Relaxed structures from a DFT study of the intrinsic stacking fault on (111) in a random fcc Au0.75Pt0.25 alloy

They can include metastable forms and reference structures, such as a clean host or a free molecule. Learned potentials proposed many of the starting structures, and made any amorphous part.

The alloy (54 Au and 18 Pt atoms), relaxed in r2SCAN:
72
Lattice="8.6439 -4.9906 0 0 9.9811 0 -1.4407 0.8318 14.1766" pbc="T T T"
Au 5.782 -3.295 1.176
Au 4.309 -0.79 1.199
Au 7.237 -0.822 1.173
Au -0.049 1.63 1.194
Au 2.905 1.635 1.194
Pt 5.843 1.697 1.175
Pt 7.214 4.115 1.206
Au 1.476 4.157 1.154
Au 4.362 4.159 1.166
Au 2.843 6.646 1.154
Pt -0.013 6.666 1.174
Au 1.398 9.121 1.199
Au 4.322 -2.472 3.543
Au 5.779 -0.007 3.522
Au 1.428 2.437 3.529
Au 4.326 2.462 3.541
Au 7.217 2.515 3.534
Au 0.029 4.981 3.541
Au 5.781 5.024 3.531
Pt 7.234 -2.503 3.583
Pt 2.851 -0.04 3.57
Au 2.886 4.984 3.562
Au 1.431 7.486 3.585
Pt -0.017 9.977 3.551
Au 5.788 -1.675 5.891
Au 1.438 0.783 5.871
Au 4.299 0.789 5.886
Au 7.223 0.847 5.894
Au 5.769 3.321 5.918
Au 0.035 3.361 5.911
Au 2.881 3.354 5.901
Au 7.226 5.793 5.906
Pt 1.444 5.877 5.95
Au 4.302 5.856 5.912
Pt -0.01 8.311 5.9
Pt 2.844 8.282 5.904
Au 4.291 -0.863 8.221
Au 2.859 1.709 8.247
Pt 1.453 4.227 8.219
Pt 2.853 6.665 8.228
Au 1.42 9.145 8.234
Au 7.214 -0.857 8.289
Au 5.751 1.646 8.277
Au -0.001 1.677 8.268
Pt 7.202 4.131 8.254
Au 4.325 4.184 8.272
Au 5.779 6.623 8.279
Au -0.013 6.671 8.254
Pt 7.172 -2.504 10.647
Au 2.876 0.025 10.596
Au 5.77 -0.005 10.63
Au 1.406 2.533 10.589
Au 4.345 2.513 10.643
Pt 7.201 2.533 10.583
Au -0.004 5.01 10.601
Au 2.888 5.009 10.586
Pt 5.799 4.966 10.577
Au 1.433 7.497 10.625
Au 4.339 7.468 10.591
Au -0.044 9.974 10.608
Au 7.164 -4.136 12.976
Pt 5.758 -1.631 12.957
Au 1.391 0.786 12.963
Au 4.308 0.829 13.012
Au 7.238 0.882 12.959
Au -0.042 3.344 12.975
Au 2.855 3.304 12.994
Au 5.809 3.347 12.979
Pt 1.477 5.806 12.958
Au 4.341 5.811 12.959
Pt 0.009 8.277 12.965
Au 2.881 8.289 12.982

The alloy (54 Au and 18 Pt atoms), relaxed in r2SCAN:
72
Lattice="8.6439 -4.9906 0 0 9.9811 0 0 -1.6635 14.1759" pbc="T T T"
Au 8.609 -1.601 1.129
Au 5.811 3.314 1.149
Pt 1.429 5.886 1.107
Au 7.251 -4.191 1.153
Au 2.883 -1.696 1.172
Au 5.768 -1.681 1.172
Au 1.442 0.829 1.181
Au 4.341 0.859 1.172
Pt 7.228 0.873 1.151
Au 2.836 3.382 1.15
Au 4.313 5.801 1.172
Pt 0.066 8.283 1.171
Au 7.241 -2.535 3.529
Pt 0.037 -0.081 3.538
Au 2.894 -0.075 3.54
Au 5.783 -0.012 3.536
Au 1.448 2.459 3.549
Au 7.192 2.521 3.525
Au 0.009 5.029 3.506
Pt 1.414 7.463 3.523
Pt 4.325 -2.521 3.56
Au 4.279 2.521 3.558
Au 2.841 5.03 3.572
Au 5.756 5.025 3.55
Au 7.242 -4.183 5.897
Au 2.882 -1.718 5.875
Au 5.749 -1.7 5.891
Au 7.212 0.828 5.928
Au 1.466 0.855 5.911
Au 4.315 0.867 5.909
Au 0.022 3.351 5.896
Au 5.738 3.36 5.917
Pt 1.434 5.823 5.917
Pt 4.291 5.792 5.911
Au 0.027 8.279 5.91
Pt 2.881 3.392 5.953
Au 5.74 -3.362 8.22
Au 4.305 -0.785 8.244
Pt 2.888 1.732 8.221
Pt 4.291 4.168 8.236
Au 2.867 6.647 8.244
Au 7.195 -0.853 8.288
Au 1.442 -0.828 8.27
Au 0.014 1.63 8.296
Pt 8.641 1.631 8.273
Au 5.762 1.688 8.282
Au 7.221 4.118 8.285
Au 1.427 4.172 8.264
Au 4.327 -2.466 10.597
Au 7.216 -2.513 10.636
Au 2.846 0.029 10.579
Au 5.782 0.017 10.649
Au 1.434 2.508 10.61
Au 4.31 2.52 10.593
Pt 7.236 2.464 10.593
Pt 0.002 5.023 10.599
Au 2.873 5.002 10.638
Au 5.779 4.971 10.584
Au 1.41 7.471 10.62
Pt 8.611 -5.022 10.658
Au 5.744 3.324 12.941
Pt 7.191 -4.177 12.952
Au 2.877 -1.68 12.968
Au 5.784 -1.67 13.005
Au 1.399 0.833 12.955
Au 7.243 0.843 12.963
Au 4.277 0.857 12.967
Au 8.634 3.309 12.973
Au 0.018 3.357 12.951
Pt 2.858 3.354 12.985
Pt 1.458 5.806 12.971
Au 4.331 5.812 12.966

The alloy (54 Au and 18 Pt atoms), relaxed in r2SCAN:
72
Lattice="8.6439 -4.9906 0 0 9.9811 0 1.4407 0.8318 14.1785" pbc="T T T"
Au 8.617 -1.633 1.145
Pt 7.259 0.861 1.144
Au 2.873 3.345 1.129
Pt 8.695 3.297 1.119
Pt 1.441 5.847 1.082
Au 4.312 5.796 1.146
Au 7.206 5.83 1.14
Au 5.759 -1.643 1.162
Au 1.417 0.822 1.183
Au 4.346 0.83 1.177
Au 5.831 3.305 1.158
Au 2.865 8.314 1.172
Pt 8.671 -3.332 3.526
Au 7.144 -0.848 3.536
Au 5.77 1.642 3.516
Au 2.865 1.655 3.528
Au 8.672 1.666 3.453
Au 1.427 4.156 3.475
Au 4.358 4.17 3.545
Au 7.303 4.174 3.499
Au 2.892 6.642 3.537
Au 5.768 6.655 3.531
Pt 1.479 9.141 3.516
Pt 4.271 -0.861 3.554
Pt 5.657 -1.686 5.897
Au 8.635 -1.687 5.872
Au 1.423 0.787 5.908
Au 4.33 0.805 5.883
Au 7.21 0.813 5.901
Au 2.917 3.35 5.919
Au 8.683 3.306 5.9
Au 5.778 3.368 5.896
Au 1.462 5.807 5.896
Au 7.162 5.877 5.893
Pt 2.863 8.326 5.884
Pt 4.312 5.868 5.971
Au 7.163 -0.864 8.225
Pt 5.731 6.658 8.245
Au 8.65 -3.363 8.287
Au 4.299 -0.841 8.254
Au 2.867 1.666 8.275
Au 5.742 1.716 8.255
Au 8.643 1.651 8.294
Au 1.439 4.121 8.292
Pt 4.333 4.22 8.25
Au 7.21 4.185 8.268
Au 2.869 6.667 8.273
Pt 1.444 9.114 8.283
Au 7.217 -2.509 10.593
Au 2.85 -0.015 10.629
Au 5.767 0.032 10.607
Au 8.657 -0.015 10.638
Au 4.284 2.522 10.588
Au 7.227 2.514 10.646
Au 2.874 4.999 10.616
Au 5.759 5.012 10.6
Pt 8.679 4.962 10.592
Pt 1.449 7.518 10.614
Au 4.316 7.495 10.649
Pt 1.402 2.466 10.666
Au 7.192 5.815 12.94
Au 5.77 -1.67 12.979
Pt 8.627 -1.672 12.965
Au 1.432 0.821 12.977
Au 4.317 0.823 12.974
Au 7.227 0.836 13.008
Au 2.84 3.324 12.964
Au 5.731 3.344 12.974
Au 8.688 3.335 12.963
Au 1.459 5.839 12.959
Pt 4.307 5.84 12.991
Pt 2.91 8.294 12.986

The alloy (54 Au and 18 Pt atoms), relaxed in r2SCAN:
72
Lattice="8.6439 -4.9906 0 0 9.9811 0 -1.4407 0.8318 14.1782" pbc="T T T"
Au 7.201 -4.147 1.141
Au 2.865 3.338 1.128
Au -0.019 3.355 1.149
Pt 1.432 5.843 1.106
Pt 0.041 8.287 1.134
Au 5.763 -1.645 1.16
Au 1.41 0.818 1.185
Au 4.348 0.827 1.178
Pt 7.255 0.866 1.159
Au 5.816 3.302 1.162
Au 4.303 5.794 1.155
Au 2.859 8.31 1.18
Au 5.759 -3.31 3.517
Pt 4.289 -0.87 3.517
Au 7.203 -0.826 3.505
Au 2.856 1.62 3.508
Au 5.76 1.629 3.529
Pt 0.011 1.668 3.525
Au 4.319 4.142 3.54
Au 1.448 4.164 3.489
Au 7.23 4.19 3.482
Au 0.014 6.683 3.473
Au 2.873 6.651 3.517
Pt 1.417 9.149 3.5
Au 2.863 -0.04 5.836
Pt 1.482 7.481 5.845
Au 7.187 -2.498 5.864
Au 5.723 -0.043 5.879
Au 4.305 2.51 5.892
Au 7.222 2.51 5.891
Au 1.425 2.558 5.879
Au 0.013 5.037 5.885
Au 5.759 4.987 5.903
Pt 2.864 5.051 5.91
Pt 4.276 7.437 5.874
Au 0.008 9.969 5.874
Au 4.311 -0.853 8.231
Au 2.874 1.672 8.241
Pt 1.491 4.191 8.239
Pt 2.856 6.658 8.199
Au 1.421 9.131 8.245
Au 7.26 -0.863 8.28
Au -0.015 1.647 8.272
Au 5.792 1.654 8.285
Pt 7.172 4.139 8.312
Au 4.308 4.191 8.272
Au 0.016 6.682 8.268
Au 5.757 6.65 8.267
Au 2.897 0.026 10.611
Au 5.797 -0.012 10.641
Au 1.406 2.506 10.592
Au 4.353 2.514 10.644
Pt 7.216 2.529 10.641
Au 0.009 4.995 10.615
Au 2.878 5.013 10.613
Pt 5.787 4.97 10.611
Au 4.339 7.471 10.597
Au -0.03 9.959 10.646
Pt 7.171 -2.526 10.666
Au 1.445 7.49 10.65
Au 2.892 -1.67 12.983
Pt 5.752 -1.669 12.965
Au 1.438 0.816 12.982
Au 4.352 0.834 13.008
Au 7.229 0.849 12.973
Au -0.039 3.321 12.964
Au 2.85 3.338 12.974
Au 5.803 3.336 12.976
Pt 1.425 5.841 13.001
Au 4.306 5.818 12.952
Au 7.192 5.811 12.984
Pt 0.029 8.292 13.003

The alloy (54 Au and 18 Pt atoms), relaxed in r2SCAN:
72
Lattice="8.6439 -4.9906 0 0 9.9811 0 0 -1.6635 14.1793" pbc="T T T"
Au 2.868 3.334 1.132
Pt 1.436 5.843 1.118
Pt 0.036 8.287 1.14
Au 7.203 -4.144 1.152
Au 2.857 -1.672 1.201
Au 5.765 -1.645 1.151
Au 8.636 -1.64 1.159
Au 1.413 0.817 1.191
Au 4.353 0.824 1.179
Pt 7.249 0.866 1.159
Au 5.814 3.306 1.167
Au 4.299 5.798 1.166
Au 5.769 -3.305 3.516
Pt 4.302 -0.871 3.53
Pt 1.425 -0.831 3.515
Au 7.207 -0.83 3.497
Au 2.869 1.612 3.51
Au 5.766 1.63 3.535
Pt 0.026 1.672 3.541
Au 4.326 4.139 3.536
Au 1.459 4.159 3.502
Au 7.233 4.192 3.492
Au 0.018 6.684 3.466
Au 2.872 6.656 3.547
Au 2.884 -0.052 5.84
Pt 4.296 -2.537 5.864
Au 7.229 -2.499 5.864
Au 0.034 -0.02 5.857
Au 5.74 -0.041 5.871
Au 1.465 2.535 5.888
Au 4.316 2.516 5.884
Au 7.224 2.498 5.889
Au 0.016 5.023 5.852
Pt 2.884 5.043 5.895
Au 5.747 5.013 5.878
Pt 1.436 7.477 5.852
Au 7.224 -4.176 8.242
Au 2.865 -1.696 8.198
Au 5.738 -1.711 8.208
Au 4.282 0.856 8.236
Pt 2.901 3.393 8.199
Au 1.435 5.838 8.23
Pt 4.3 5.793 8.204
Pt 0.019 8.336 8.241
Au 7.206 0.848 8.271
Au 1.428 0.852 8.254
Au 5.773 3.333 8.263
Au 0.009 3.373 8.276
Pt 8.601 -5.055 10.627
Au 4.328 -2.502 10.579
Au 7.262 -2.501 10.641
Au 2.851 -0.051 10.605
Au 5.787 0.02 10.617
Au 1.467 2.496 10.608
Au 4.299 2.514 10.621
Pt 7.205 2.515 10.594
Au 2.85 4.991 10.624
Au 5.771 5.025 10.61
Au 1.375 7.459 10.637
Pt 8.635 0.033 10.668
Pt 7.205 -4.165 12.975
Au 2.881 -1.694 12.995
Au 5.786 -1.663 12.994
Au 1.4 0.821 12.953
Au 4.289 0.84 12.979
Au 7.227 0.851 12.979
Au 0.02 3.339 12.995
Pt 2.854 3.346 13.013
Au 5.74 3.332 12.963
Au 8.63 3.317 12.997
Pt 1.461 5.799 13.018
Au 4.318 5.812 12.986

The alloy (54 Au and 18 Pt atoms), relaxed in r2SCAN:
72
Lattice="8.6439 -4.9906 0 0 9.9811 0 1.4407 0.8318 14.1806" pbc="T T T"
Au 2.88 3.335 1.14
Pt 1.427 5.833 1.134
Au 5.762 -1.643 1.153
Au 8.631 -1.65 1.162
Au 1.408 0.805 1.201
Au 4.356 0.827 1.158
Pt 7.254 0.855 1.178
Au 5.814 3.307 1.165
Pt 8.669 3.284 1.163
Au 4.298 5.801 1.168
Au 7.201 5.828 1.153
Au 2.854 8.308 1.214
Pt 4.298 -0.873 3.533
Au 7.206 -0.839 3.504
Au 2.874 1.611 3.506
Au 5.76 1.628 3.528
Au 8.66 1.684 3.489
Au 4.324 4.143 3.545
Au 1.458 4.155 3.504
Au 7.229 4.191 3.5
Au 5.764 6.675 3.521
Pt 1.422 9.146 3.528
Pt 8.671 -3.33 3.551
Au 2.867 6.651 3.561
Au 2.882 -0.046 5.844
Au 7.224 -2.504 5.869
Au 5.737 -0.045 5.866
Au 8.666 0.021 5.866
Au 1.475 2.536 5.879
Au 4.321 2.519 5.89
Au 7.214 2.492 5.885
Pt 2.881 5.044 5.918
Au 5.748 5.019 5.885
Au 8.669 4.967 5.873
Pt 1.43 7.482 5.873
Pt 4.289 7.452 5.874
Au 5.73 -1.695 8.217
Au 1.445 0.849 8.231
Au 7.193 0.811 8.238
Au 4.305 0.87 8.237
Pt 8.653 3.307 8.218
Pt 2.903 3.399 8.198
Au 1.441 5.837 8.238
Pt 4.296 5.828 8.183
Au 2.869 8.312 8.204
Au 8.656 -1.687 8.252
Au 5.777 3.353 8.256
Au 7.223 5.794 8.255
Pt 8.642 1.705 10.54
Pt 8.613 -3.329 10.629
Au 4.29 -0.804 10.621
Au 7.198 -0.849 10.616
Au 2.851 1.733 10.562
Au 5.794 1.681 10.625
Pt 7.292 4.137 10.57
Au 1.394 4.175 10.603
Au 4.323 4.198 10.572
Au 5.751 6.603 10.572
Au 2.891 6.679 10.626
Au 1.437 9.152 10.595
Au 5.75 3.38 12.944
Au 7.175 5.821 12.938
Au 5.743 -1.669 12.984
Pt 8.639 -1.725 12.968
Au 1.444 0.8 12.982
Au 4.322 0.831 12.992
Au 7.262 0.818 12.977
Au 2.869 3.327 12.978
Au 8.658 3.305 12.974
Au 1.435 5.818 12.969
Pt 4.268 5.863 13.011
Pt 2.889 8.307 13.04
